Relaxed crystal structures

AgAlTeS (I212121), relaxed in r2SCAN+rVV10:
{"group": "I2_12_12_1", "cell": {"a": 6.264, "b": 5.844, "c": 11.018}, "sites": [["Ag", "4c", 0, 0.25, 0.3433], ["Al", "4c", 0, 0.25, 0.8625], ["S", "4a", 0.3047, 0, 0.25], ["Te", "4b", 0.25, 0.4904, 0]]}

Ag2GeTeO6 (R3), relaxed in r2SCAN+rVV10:
{"group": "R3", "cell": {"a": 5.101, "c": 16.905}, "sites": [["Ag", "3a", 0, 0, 0.362], ["Ag", "3a", 0, 0, 0.649], ["Te", "3a", 0, 0, 0.1685], ["Ge", "3a", 0, 0, 0.8414], ["O", "9b", 0.3333, 0.0497, 0.235], ["O", "9b", 0.6766, 0.9545, 0.7739]]}

Ag3(BF4)Te (P213), relaxed in r2SCAN+rVV10:
{"group": "P2_13", "cell": {"a": 8.363}, "sites": [["Ag", "12b", 0.4563, 0.2649, 0.0017], ["Te", "4a", 0.2053, 0.2053, 0.2053], ["B", "4a", 0.867, 0.867, 0.867], ["F", "4a", 0.7703, 0.7703, 0.7703], ["F", "12b", 0.9493, 0.9781, 0.7719]]}

Ag3(BF4)Te (P-43m), relaxed in r2SCAN+rVV10:
{"group": "P-43m", "cell": {"a": 5.428}, "sites": [["Te", "1a", 0, 0, 0], ["Ag", "3d", 0.5, 0, 0], ["B", "1b", 0.5, 0.5, 0.5], ["F", "4e", 0.3511, 0.3511, 0.3511]]}

Ag3TeBr (P213), relaxed in r2SCAN+rVV10:
{"group": "P2_13", "cell": {"a": 8.064}, "sites": [["Ag", "12b", 0.5041, 0.2495, 0.0309], ["Te", "4a", 0.2238, 0.2238, 0.2238], ["Br", "4a", 0.8255, 0.8255, 0.8255]]}

Cs2Ag2SiTe4 (Ibam), relaxed in r2SCAN+rVV10:
{"group": "Ibam", "cell": {"a": 6.355, "b": 12.951, "c": 15.008}, "sites": [["Cs", "8j", 0.7143, 0.1323, 0], ["Ag", "8g", 0, 0.2761, 0.25], ["Si", "4a", 0, 0, 0.25], ["Te", "16k", 0.2127, 0.1131, 0.1469]]}

Cs2Ag2SnTe2S2 (C2/c), relaxed in r2SCAN+rVV10:
{"group": "I2/a", "cell": {"a": 14.808, "b": 6.3, "c": 12.498, "beta": 87.93}, "sites": [["Cs", "8f", -0.0017, 0.7256, 0.1269], ["Ag", "8f", 0.2649, 0.0335, 0.2908], ["Sn", "4e", 0.25, 0.0125, 0], ["S", "8f", 0.1434, 0.2043, 0.114], ["Te", "8f", 0.1439, 0.7706, 0.871]]}

AgAlSiTe4 (I-4), relaxed in r2SCAN+rVV10:
{"group": "I-4", "cell": {"a": 6.102, "c": 11.409}, "sites": [["Ag", "2a", 0, 0, 0], ["Si", "2b", 0, 0, 0.5], ["Al", "2c", 0, 0.5, 0.25], ["Te", "8g", 0.2831, 0.2528, 0.1352]]}

CsAgSiTe3 (C2/m), relaxed in r2SCAN+rVV10:
{"group": "C2/m", "cell": {"a": 6.199, "b": 18.914, "c": 8.131, "beta": 108.32}, "sites": [["Cs", "4h", 0.5, 0.1516, 0.5], ["Ag", "4g", 0, 0.2701, 0], ["Si", "4g", 0, 0.0871, 0], ["Te", "8j", 0.881, 0.1599, 0.2129], ["Te", "4i", 0.3085, 0, 0.1566]]}

CsAgSiTe3 (Cmcm), relaxed in r2SCAN+rVV10:
{"group": "Cmcm", "cell": {"a": 18.935, "b": 6.179, "c": 15.517}, "sites": [["Cs", "8g", 0.1514, 0.2935, 0.25], ["Ag", "8e", 0.27, 0, 0], ["Si", "8e", 0.087, 0, 0], ["Te", "16h", 0.1599, 0.7935, 0.106], ["Te", "8f", 0, 0.2445, 0.0779]]}

RbAgSiTe3 (C2/m), relaxed in r2SCAN+rVV10:
{"group": "C2/m", "cell": {"a": 5.965, "b": 19.094, "c": 7.988, "beta": 108.55}, "sites": [["Rb", "4g", 0, 0.1488, 0], ["Ag", "4h", 0, 0.2328, 0.5], ["Si", "4h", 0, 0.414, 0.5], ["Te", "4i", 0.1815, 0, 0.3339], ["Te", "8j", 0.1172, 0.3417, 0.2805]]}

CsAgSiTe3 (Cmcm), relaxed in HSEsol:
{"group": "Cmcm", "cell": {"a": 19.065, "b": 6.083, "c": 15.69}, "sites": [["Cs", "8g", 0.1462, 0.2924, 0.25], ["Ag", "8e", 0.2682, 0, 0], ["Si", "8e", 0.0868, 0, 0], ["Te", "16h", 0.1602, 0.7946, 0.1035], ["Te", "8f", 0, 0.2441, 0.0759]]}
